Relaxed structures from a DFT study of MoCl5 adsorbed on Ir(111), with a quarter layer of O in fcc hollows (2×2)

They can include metastable forms and reference structures, such as a clean host or a free molecule. Learned potentials proposed many of the starting structures, and made any amorphous part.

A slab (Cl5Ir64MoO4, net moment 1.8 μB), relaxed in r2SCAN+rVV10 with the first 32 atoms held:
74
Lattice="10.8437 0 0 -5.4218 9.3909 0 0 0 29" pbc="T T F"
Ir 0 1.565 5
Ir 2.711 1.565 5
Ir 5.422 1.565 5
Ir 8.133 1.565 5
Ir -1.355 3.913 5
Ir 1.355 3.913 5
Ir 4.066 3.913 5
Ir 6.777 3.913 5
Ir -2.711 6.261 5
Ir 0 6.261 5
Ir 2.711 6.261 5
Ir 5.422 6.261 5
Ir -4.066 8.608 5
Ir -1.355 8.608 5
Ir 1.355 8.608 5
Ir 4.066 8.608 5
Ir 1.355 0.783 7.213
Ir 4.066 0.783 7.213
Ir 6.777 0.783 7.213
Ir 9.488 0.783 7.213
Ir 0 3.13 7.213
Ir 2.711 3.13 7.213
Ir 5.422 3.13 7.213
Ir 8.133 3.13 7.213
Ir -1.355 5.478 7.213
Ir 1.355 5.478 7.213
Ir 4.066 5.478 7.213
Ir 6.777 5.478 7.213
Ir -2.711 7.826 7.213
Ir 0 7.826 7.213
Ir 2.711 7.826 7.213
Ir 5.422 7.826 7.213
Ir 0.001 -0.001 9.367
Ir 6.779 2.346 9.395
Ir -1.355 2.362 9.402
Ir 1.358 2.354 9.401
Ir 4.071 2.357 9.403
Ir -2.7 4.689 9.394
Ir 0.001 4.689 9.392
Ir 2.724 4.688 9.395
Ir 5.417 4.687 9.403
Ir -4.062 7.043 9.371
Ir -1.344 7.037 9.402
Ir 1.361 7.045 9.392
Ir 4.062 7.038 9.401
Ir -2.709 9.387 9.371
Ir 0.011 9.385 9.394
Ir 2.699 9.383 9.402
Ir 0.045 1.575 11.627
Ir 2.647 1.581 11.627
Ir 5.48 1.593 11.622
Ir 8.077 1.597 11.625
Ir 1.359 3.82 11.59
Ir 6.782 3.848 11.622
Ir -1.345 3.924 11.632
Ir 4.062 3.915 11.63
Ir -2.7 6.316 11.617
Ir -0.091 6.313 11.602
Ir 2.793 6.304 11.59
Ir 5.376 6.308 11.626
Ir -4.077 8.614 11.555
Ir -1.398 8.571 11.618
Ir 1.351 8.594 11.632
Ir 4.081 8.565 11.626
O 4.061 0.794 12.832
O 9.482 0.786 12.848
O 6.764 5.477 12.832
O 1.344 5.484 12.871
Cl 4.014 3.943 13.924
Cl -1.211 4.115 14.023
Cl 1.253 8.38 14.024
Mo -0.039 6.282 14.23
Cl -1.859 7.335 15.069
Cl 1.254 5.529 15.922

A slab (Cl5Ir64MoO4), relaxed in r2SCAN+rVV10 with the first 32 atoms held:
74
Lattice="10.8437 0 0 -5.4218 9.3909 0 0 0 29" pbc="T T F"
Ir 0 1.565 5
Ir 2.711 1.565 5
Ir 5.422 1.565 5
Ir 8.133 1.565 5
Ir -1.355 3.913 5
Ir 1.355 3.913 5
Ir 4.066 3.913 5
Ir 6.777 3.913 5
Ir -2.711 6.261 5
Ir 0 6.261 5
Ir 2.711 6.261 5
Ir 5.422 6.261 5
Ir -4.066 8.608 5
Ir -1.355 8.608 5
Ir 1.355 8.608 5
Ir 4.066 8.608 5
Ir 1.355 0.783 7.213
Ir 4.066 0.783 7.213
Ir 6.777 0.783 7.213
Ir 9.488 0.783 7.213
Ir 0 3.13 7.213
Ir 2.711 3.13 7.213
Ir 5.422 3.13 7.213
Ir 8.133 3.13 7.213
Ir -1.355 5.478 7.213
Ir 1.355 5.478 7.213
Ir 4.066 5.478 7.213
Ir 6.777 5.478 7.213
Ir -2.711 7.826 7.213
Ir 0 7.826 7.213
Ir 2.711 7.826 7.213
Ir 5.422 7.826 7.213
Ir 0.008 0 9.362
Ir 2.72 0.015 9.408
Ir 1.352 2.341 9.41
Ir 4.064 2.34 9.403
Ir 6.78 2.347 9.387
Ir -1.355 2.352 9.375
Ir -2.694 4.691 9.39
Ir -0.012 4.692 9.421
Ir 2.71 4.687 9.371
Ir 5.417 4.692 9.37
Ir -4.064 7.046 9.36
Ir -1.351 7.042 9.416
Ir 4.056 7.039 9.411
Ir 0.009 9.384 9.399
Ir 2.696 9.382 9.395
Ir 1.358 7.056 9.451
Ir 4.048 3.923 11.536
Ir -0.028 1.534 11.572
Ir 5.496 1.64 11.621
Ir 8.076 1.605 11.598
Ir 1.367 3.924 11.558
Ir 6.76 3.874 11.616
Ir -2.727 6.311 11.603
Ir -0.051 6.312 11.604
Ir 2.757 6.256 11.6
Ir 5.405 6.298 11.609
Ir -4.084 8.609 11.552
Ir -1.405 8.55 11.614
Ir 1.363 8.618 11.632
Ir 4.095 8.575 11.607
Ir -1.353 3.913 11.71
Ir 2.575 1.631 11.787
O 4.129 0.769 12.778
O 9.442 0.774 12.864
O 6.761 5.465 12.871
O -0.124 6.234 13.679
Mo 0.542 4.628 13.841
Cl 2.795 5.713 13.941
Cl 1.343 8.816 13.916
Cl 1.887 2.166 14.027
Cl -1.577 3.61 14.078
Cl 0.874 4.386 16.11

A slab (Ir64O4), relaxed in r2SCAN+rVV10 with the first 32 atoms held:
68
Lattice="10.8437 0 0 -5.4218 9.3909 0 0 0 25" pbc="T T F"
Ir 0 1.565 5
Ir 2.711 1.565 5
Ir 5.422 1.565 5
Ir 8.133 1.565 5
Ir -1.355 3.913 5
Ir 1.355 3.913 5
Ir 4.066 3.913 5
Ir 6.777 3.913 5
Ir -2.711 6.261 5
Ir 0 6.261 5
Ir 2.711 6.261 5
Ir 5.422 6.261 5
Ir -4.066 8.608 5
Ir -1.355 8.608 5
Ir 1.355 8.608 5
Ir 4.066 8.608 5
Ir 1.355 0.783 7.213
Ir 4.066 0.783 7.213
Ir 6.777 0.783 7.213
Ir 9.488 0.783 7.213
Ir 0 3.13 7.213
Ir 2.711 3.13 7.213
Ir 5.422 3.13 7.213
Ir 8.133 3.13 7.213
Ir -1.355 5.478 7.213
Ir 1.355 5.478 7.213
Ir 4.066 5.478 7.213
Ir 6.777 5.478 7.213
Ir -2.711 7.826 7.213
Ir 0 7.826 7.213
Ir 2.711 7.826 7.213
Ir 5.422 7.826 7.213
Ir 8.129 0.034 9.427
Ir 4.08 2.346 9.379
Ir 9.457 2.334 9.427
Ir 1.367 2.355 9.402
Ir -2.704 4.691 9.381
Ir 0.002 4.687 9.379
Ir 2.716 4.693 9.371
Ir 5.43 4.685 9.379
Ir -4.06 7.045 9.382
Ir -1.351 7.041 9.403
Ir 1.364 7.046 9.379
Ir 4.066 7.03 9.402
Ir -5.417 9.389 9.383
Ir -2.709 9.385 9.382
Ir 0.007 9.387 9.381
Ir 6.798 2.336 9.452
Ir 0.052 1.575 11.548
Ir 4.084 8.559 11.548
Ir 2.67 1.591 11.635
Ir 5.411 1.587 11.61
Ir -1.343 3.91 11.557
Ir 1.373 3.87 11.624
Ir 4.065 3.914 11.561
Ir 6.753 3.912 11.61
Ir -2.665 6.29 11.637
Ir -0.06 6.295 11.644
Ir 2.757 6.268 11.623
Ir 5.379 6.284 11.635
Ir -4.104 8.63 11.565
Ir -1.358 8.554 11.637
Ir 1.365 8.6 11.558
Ir 8.147 1.558 11.682
O 4.047 0.763 12.88
O 1.344 5.485 12.86
O 6.784 5.505 12.88
O 8.194 1.528 13.444

A slab (Cl5Ir64MoO4, net moment 0.4 μB), relaxed in rev-vdW-DF2 with the first 32 atoms held:
74
Lattice="10.9141 0 0 -5.4571 9.4519 0 0 0 29.1885" pbc="T T F"
Ir 0 1.575 5.033
Ir 2.729 1.575 5.033
Ir 5.457 1.575 5.033
Ir 8.186 1.575 5.033
Ir -1.364 3.938 5.033
Ir 1.364 3.938 5.033
Ir 4.092 3.938 5.033
Ir 6.821 3.938 5.033
Ir -2.729 6.302 5.033
Ir 0 6.302 5.033
Ir 2.729 6.302 5.033
Ir 5.457 6.302 5.033
Ir -4.092 8.664 5.033
Ir -1.364 8.664 5.033
Ir 1.364 8.664 5.033
Ir 4.092 8.664 5.033
Ir 1.364 0.788 7.26
Ir 4.092 0.788 7.26
Ir 6.821 0.788 7.26
Ir 9.55 0.788 7.26
Ir 0 3.15 7.26
Ir 2.729 3.15 7.26
Ir 5.457 3.15 7.26
Ir 8.186 3.15 7.26
Ir -1.364 5.514 7.26
Ir 1.364 5.514 7.26
Ir 4.092 5.514 7.26
Ir 6.821 5.514 7.26
Ir -2.729 7.877 7.26
Ir 0 7.877 7.26
Ir 2.729 7.877 7.26
Ir 5.457 7.877 7.26
Ir 4.102 2.361 9.435
Ir -2.724 4.721 9.441
Ir 0.001 4.724 9.438
Ir 2.735 4.73 9.433
Ir 5.459 4.725 9.435
Ir -4.092 7.092 9.442
Ir -2.726 9.447 9.439
Ir 1.376 2.368 9.46
Ir 6.823 2.358 9.484
Ir 9.539 2.357 9.46
Ir -1.36 7.087 9.462
Ir 1.368 7.1 9.463
Ir 4.091 7.09 9.486
Ir 0.016 9.446 9.459
Ir 2.726 9.445 9.511
Ir 5.451 9.444 9.453
Ir 0.039 1.604 11.612
Ir -1.353 3.916 11.625
Ir 4.092 3.938 11.634
Ir -4.102 8.684 11.624
Ir 2.69 1.608 11.703
Ir 5.455 1.625 11.677
Ir 8.193 1.593 11.692
Ir 1.379 3.898 11.703
Ir 6.809 3.916 11.684
Ir -2.687 6.323 11.705
Ir -0.064 6.313 11.698
Ir 2.766 6.281 11.681
Ir 5.434 6.293 11.686
Ir -1.389 8.603 11.695
Ir 4.13 8.644 11.685
Ir 1.36 8.662 11.706
O 4.078 0.771 12.943
O 1.343 5.515 12.951
O 6.842 5.521 12.963
O 8.207 1.559 13.66
Cl 1.183 8.591 14.081
Cl 4.481 8.698 14.065
Mo 8.227 0.776 15.247
Cl 6.493 1.887 16.186
Cl -0.989 1.967 16.165
Cl 2.823 8.523 16.805

A slab (Cl5Ir64MoO4, net moment 0.7 μB), relaxed in vdW-DF2 with the first 32 atoms held:
74
Lattice="11.2731 0 0 -5.6365 9.7628 0 0 0 30.1484" pbc="T T F"
Ir 0 1.627 5.198
Ir 2.818 1.627 5.198
Ir 5.637 1.627 5.198
Ir 8.455 1.627 5.198
Ir -1.409 4.068 5.198
Ir 1.409 4.068 5.198
Ir 4.227 4.068 5.198
Ir 7.045 4.068 5.198
Ir -2.818 6.509 5.198
Ir 0 6.509 5.198
Ir 2.818 6.509 5.198
Ir 5.637 6.509 5.198
Ir -4.227 8.949 5.198
Ir -1.409 8.949 5.198
Ir 1.409 8.949 5.198
Ir 4.227 8.949 5.198
Ir 1.409 0.814 7.499
Ir 4.227 0.814 7.499
Ir 7.045 0.814 7.499
Ir 9.864 0.814 7.499
Ir 0 3.254 7.499
Ir 2.818 3.254 7.499
Ir 5.637 3.254 7.499
Ir 8.455 3.254 7.499
Ir -1.409 5.695 7.499
Ir 1.409 5.695 7.499
Ir 4.227 5.695 7.499
Ir 7.045 5.695 7.499
Ir -2.818 8.136 7.499
Ir 0 8.136 7.499
Ir 2.818 8.136 7.499
Ir 5.637 8.136 7.499
Ir 4.241 2.437 9.739
Ir -2.814 4.875 9.737
Ir 0.001 4.883 9.739
Ir 2.827 4.889 9.735
Ir 5.637 4.882 9.735
Ir -4.229 7.324 9.74
Ir -2.813 9.758 9.74
Ir 7.046 2.435 9.786
Ir 9.845 2.433 9.759
Ir 1.423 2.451 9.763
Ir -1.408 7.322 9.767
Ir 1.411 7.334 9.774
Ir 4.221 7.328 9.794
Ir 0.017 9.756 9.766
Ir 2.81 9.752 9.828
Ir 5.63 9.753 9.75
Ir 0.038 1.66 11.982
Ir -1.397 4.04 11.997
Ir 4.222 4.065 12.008
Ir -4.238 8.974 11.989
Ir 2.712 1.692 12.11
Ir 5.686 1.72 12.079
Ir 8.459 1.651 12.072
Ir 1.415 3.974 12.11
Ir 7.031 4.004 12.086
Ir -2.757 6.539 12.113
Ir -0.125 6.54 12.103
Ir 2.91 6.512 12.086
Ir 5.569 6.516 12.088
Ir -1.446 8.822 12.101
Ir 1.402 8.944 12.092
Ir 4.274 8.924 12.076
O 4.21 0.794 13.224
O 1.379 5.705 13.255
O 7.058 5.7 13.305
O 8.483 1.625 14.109
Cl 1.192 8.895 14.548
Cl 4.665 9.028 14.544
Mo 8.492 0.894 15.743
Cl 6.7 2.046 16.642
Cl -1.081 2.166 16.666
Cl 2.908 8.947 17.349

A slab (Cl5Ir64MoO4), relaxed in rev-vdW-DF2 with the first 32 atoms held:
74
Lattice="10.9141 0 0 -5.4571 9.4519 0 0 0 29.1885" pbc="T T F"
Ir 0 1.575 5.033
Ir 2.729 1.575 5.033
Ir 5.457 1.575 5.033
Ir 8.186 1.575 5.033
Ir -1.364 3.938 5.033
Ir 1.364 3.938 5.033
Ir 4.092 3.938 5.033
Ir 6.821 3.938 5.033
Ir -2.729 6.302 5.033
Ir 0 6.302 5.033
Ir 2.729 6.302 5.033
Ir 5.457 6.302 5.033
Ir -4.092 8.664 5.033
Ir -1.364 8.664 5.033
Ir 1.364 8.664 5.033
Ir 4.092 8.664 5.033
Ir 1.364 0.788 7.26
Ir 4.092 0.788 7.26
Ir 6.821 0.788 7.26
Ir 9.55 0.788 7.26
Ir 0 3.15 7.26
Ir 2.729 3.15 7.26
Ir 5.457 3.15 7.26
Ir 8.186 3.15 7.26
Ir -1.364 5.514 7.26
Ir 1.364 5.514 7.26
Ir 4.092 5.514 7.26
Ir 6.821 5.514 7.26
Ir -2.729 7.877 7.26
Ir 0 7.877 7.26
Ir 2.729 7.877 7.26
Ir 5.457 7.877 7.26
Ir 0.006 0.001 9.424
Ir -1.364 2.369 9.439
Ir 2.727 4.72 9.431
Ir 5.452 4.723 9.431
Ir -4.091 7.092 9.423
Ir 2.737 0.017 9.469
Ir 1.362 2.355 9.471
Ir 4.089 2.354 9.463
Ir 6.824 2.363 9.452
Ir -2.711 4.721 9.453
Ir -0.011 4.724 9.481
Ir -1.36 7.089 9.48
Ir 1.366 7.102 9.512
Ir 4.083 7.085 9.475
Ir 0.01 9.445 9.461
Ir 2.713 9.443 9.457
Ir -0.022 1.545 11.646
Ir 1.38 3.948 11.63
Ir 4.078 3.948 11.61
Ir -4.109 8.664 11.626
Ir 5.525 1.646 11.695
Ir 8.132 1.612 11.67
Ir 6.804 3.9 11.689
Ir 2.775 6.296 11.675
Ir 5.444 6.334 11.681
Ir -2.745 6.351 11.676
Ir -0.052 6.352 11.681
Ir -1.413 8.614 11.686
Ir 4.122 8.631 11.678
Ir 1.372 8.673 11.707
Ir -1.36 3.935 11.777
Ir 2.604 1.638 11.858
O 4.159 0.772 12.881
O 9.506 0.778 12.951
O 6.809 5.497 12.959
O -0.129 6.279 13.765
Mo 0.555 4.662 13.926
Cl 2.807 5.747 14.027
Cl 1.358 8.857 14.004
Cl 1.896 2.206 14.109
Cl -1.558 3.616 14.163
Cl 0.896 4.42 16.203

A slab (Cl5Ir64MoO4), relaxed in vdW-DF2 with the first 32 atoms held:
74
Lattice="11.2731 0 0 -5.6365 9.7628 0 0 0 30.1484" pbc="T T F"
Ir 0 1.627 5.198
Ir 2.818 1.627 5.198
Ir 5.637 1.627 5.198
Ir 8.455 1.627 5.198
Ir -1.409 4.068 5.198
Ir 1.409 4.068 5.198
Ir 4.227 4.068 5.198
Ir 7.045 4.068 5.198
Ir -2.818 6.509 5.198
Ir 0 6.509 5.198
Ir 2.818 6.509 5.198
Ir 5.637 6.509 5.198
Ir -4.227 8.949 5.198
Ir -1.409 8.949 5.198
Ir 1.409 8.949 5.198
Ir 4.227 8.949 5.198
Ir 1.409 0.814 7.499
Ir 4.227 0.814 7.499
Ir 7.045 0.814 7.499
Ir 9.864 0.814 7.499
Ir 0 3.254 7.499
Ir 2.818 3.254 7.499
Ir 5.637 3.254 7.499
Ir 8.455 3.254 7.499
Ir -1.409 5.695 7.499
Ir 1.409 5.695 7.499
Ir 4.227 5.695 7.499
Ir 7.045 5.695 7.499
Ir -2.818 8.136 7.499
Ir 0 8.136 7.499
Ir 2.818 8.136 7.499
Ir 5.637 8.136 7.499
Ir 0.01 0 9.72
Ir -1.408 2.444 9.736
Ir 2.81 4.866 9.739
Ir 5.627 4.878 9.73
Ir -4.226 7.323 9.721
Ir 2.828 0.025 9.783
Ir 1.403 2.44 9.791
Ir 4.217 2.433 9.765
Ir 7.045 2.442 9.753
Ir -2.799 4.875 9.753
Ir -0.005 4.882 9.791
Ir -1.406 7.322 9.787
Ir 1.414 7.337 9.824
Ir 4.218 7.32 9.78
Ir 0.011 9.755 9.765
Ir 2.798 9.752 9.765
Ir -0.008 1.613 12.019
Ir 4.198 4.067 11.979
Ir -0.07 6.545 12.047
Ir 2.887 6.505 12.049
Ir -4.242 8.951 12.001
Ir 5.738 1.73 12.079
Ir 8.347 1.694 12.074
Ir 7.02 4.003 12.096
Ir -1.438 4.053 12.081
Ir 1.41 4.094 12.136
Ir -2.811 6.566 12.073
Ir 5.603 6.568 12.074
Ir -1.469 8.829 12.08
Ir 4.271 8.873 12.082
Ir 1.416 8.95 12.092
Ir 2.615 1.715 12.286
O 4.286 0.797 13.147
O 9.799 0.813 13.274
O 7.029 5.68 13.313
O 0.027 6.371 14.195
Mo 0.826 4.817 14.51
Cl 1.377 9.14 14.453
Cl -1.382 3.729 14.613
Cl 3.054 5.992 14.555
Cl 2.105 2.186 14.681
Cl 1.129 4.515 16.817

A slab (Ir64O4), relaxed in vdW-DF2 with the first 32 atoms held:
68
Lattice="11.2731 0 0 -5.6365 9.7628 0 0 0 30.1484" pbc="T T F"
Ir 0 1.627 5.198
Ir 2.818 1.627 5.198
Ir 5.637 1.627 5.198
Ir 8.455 1.627 5.198
Ir -1.409 4.068 5.198
Ir 1.409 4.068 5.198
Ir 4.227 4.068 5.198
Ir 7.045 4.068 5.198
Ir -2.818 6.509 5.198
Ir 0 6.509 5.198
Ir 2.818 6.509 5.198
Ir 5.637 6.509 5.198
Ir -4.227 8.949 5.198
Ir -1.409 8.949 5.198
Ir 1.409 8.949 5.198
Ir 4.227 8.949 5.198
Ir 1.409 0.814 7.499
Ir 4.227 0.814 7.499
Ir 7.045 0.814 7.499
Ir 9.864 0.814 7.499
Ir 0 3.254 7.499
Ir 2.818 3.254 7.499
Ir 5.637 3.254 7.499
Ir 8.455 3.254 7.499
Ir -1.409 5.695 7.499
Ir 1.409 5.695 7.499
Ir 4.227 5.695 7.499
Ir 7.045 5.695 7.499
Ir -2.818 8.136 7.499
Ir 0 8.136 7.499
Ir 2.818 8.136 7.499
Ir 5.637 8.136 7.499
Ir 4.245 2.439 9.741
Ir -2.814 4.877 9.744
Ir -0.001 4.875 9.741
Ir 2.821 4.88 9.736
Ir 5.646 4.867 9.74
Ir -4.224 7.321 9.743
Ir 1.414 7.326 9.741
Ir -5.633 9.761 9.737
Ir -2.815 9.76 9.743
Ir 0.006 9.761 9.746
Ir 8.446 0.043 9.797
Ir 7.069 2.428 9.821
Ir 9.823 2.426 9.796
Ir 1.422 2.455 9.767
Ir -1.409 7.322 9.777
Ir 4.222 7.304 9.767
Ir 0.052 1.632 11.997
Ir -1.394 4.07 12.002
Ir 4.215 4.074 12.011
Ir 1.413 8.932 12.002
Ir 4.251 8.899 11.997
Ir -4.274 8.976 12.009
Ir 2.719 1.676 12.122
Ir 5.666 1.693 12.089
Ir 1.418 3.973 12.101
Ir 7.004 4.012 12.087
Ir 2.905 6.547 12.1
Ir -2.742 6.563 12.12
Ir -0.111 6.57 12.125
Ir 5.547 6.566 12.121
Ir -1.42 8.851 12.121
Ir 8.469 1.619 12.18
O 4.21 0.796 13.281
O 1.391 5.705 13.261
O 7.051 5.718 13.288
O 8.52 1.572 13.98
